Relaxed surfaces of TbB (R-3m)

Miller indices refer to the conventional cell with roughly a = 3.3 Å, c = 20.7 Å. A slab's termination, or an adsorbate's site, needn't be the most stable one. Unless it was free, the lattice is the bulk crystal's, which may come from another functional.

A (0001) slab (4 B and 4 Tb atoms, net moment 0.2 μB), relaxed in r2SCAN+D4:
8
Lattice="3.3064 0 0 -1.6532 2.8634 0 0 0 26.349" pbc="T T F"
Tb 0 0 7.688
B 1.653 0.954 9.568
B 0 1.909 9.572
Tb 0 0 11.448
Tb 0 1.909 14.901
B 0 0 16.777
B 1.653 0.954 16.781
Tb 0 1.909 18.661

A (0 1 -1 11) slab (14 B and 14 Tb atoms, net moment 0.6 μB), relaxed in r2SCAN+D4:
28
Lattice="3.3064 0 0 1.6532 12.7369 0 0 0 26.5832" pbc="T T F"
Tb 3.306 11.487 7.798
B 1.653 1.11 8.668
Tb 3.306 2.933 8.829
B 3.306 0.369 9.033
Tb 1.653 8.892 9.261
B 1.653 11.494 9.893
B 3.306 10.671 10.347
Tb 3.306 6.429 10.925
Tb 1.653 0.595 11.062
B 3.306 9.062 11.384
B 1.653 8.29 11.925
Tb 1.653 10.885 12.43
Tb 1.653 4.13 12.534
B 1.653 6.743 13.016
B 3.306 5.951 13.567
Tb 3.306 8.563 14.049
Tb 3.306 1.809 14.153
B 3.306 4.404 14.658
B 1.653 3.632 15.199
Tb 3.306 12.099 15.521
Tb 1.653 6.264 15.659
B 1.653 2.022 16.237
B 3.306 1.2 16.691
Tb 3.306 3.801 17.322
B 1.653 12.325 17.55
Tb 1.653 9.76 17.755
B 3.306 11.583 17.915
Tb 1.653 1.207 18.786

A (1 0 -1 10) slab (12 B and 12 Tb atoms, net moment 0.7 μB), relaxed in r2SCAN+D4:
24
Lattice="3.3064 0 0 0 11.9624 0 0 0 25.2827" pbc="T T F"
Tb 0 0.856 7.789
B 0 10.412 8.494
Tb 1.653 8.574 8.555
B 1.653 11.131 8.907
Tb 1.653 3.364 9.386
B 1.653 0.721 9.885
B 0 1.515 10.38
Tb 0 10.8 10.908
Tb 0 5.708 11.126
B 0 3.069 11.481
B 1.653 3.824 12.063
Tb 1.653 1.214 12.476
Tb 1.653 7.924 12.806
B 1.653 5.315 13.22
B 0 6.07 13.801
Tb 0 3.431 14.156
Tb 0 10.301 14.374
B 0 7.624 14.903
B 1.653 8.418 15.398
Tb 1.653 5.775 15.897
B 1.653 9.97 16.376
Tb 1.653 0.565 16.728
B 0 10.689 16.789
Tb 0 8.283 17.494

A (01-18) slab (12 B and 12 Tb atoms, net moment 0.3 μB), relaxed in r2SCAN+D4:
24
Lattice="3.3064 0 0 0 10.5025 0 0 0 25.9762" pbc="T T F"
Tb 0 3.351 7.75
Tb 1.653 7.65 8.096
B 0 5.825 8.211
B 1.653 5.148 8.689
Tb 1.653 1.021 9.617
B 1.653 3.7 9.802
B 0 2.959 10.378
Tb 0 5.695 10.654
Tb 0 9.403 11.584
B 0 1.554 11.68
B 1.653 0.866 12.335
Tb 1.653 3.511 12.411
Tb 1.653 7.366 13.565
B 1.653 10.01 13.641
B 0 9.323 14.297
Tb 0 1.473 14.392
Tb 0 5.182 15.322
B 0 7.918 15.598
B 1.653 7.177 16.174
Tb 1.653 9.855 16.359
B 1.653 5.729 17.287
B 0 5.052 17.765
Tb 1.653 3.226 17.88
Tb 0 7.526 18.226
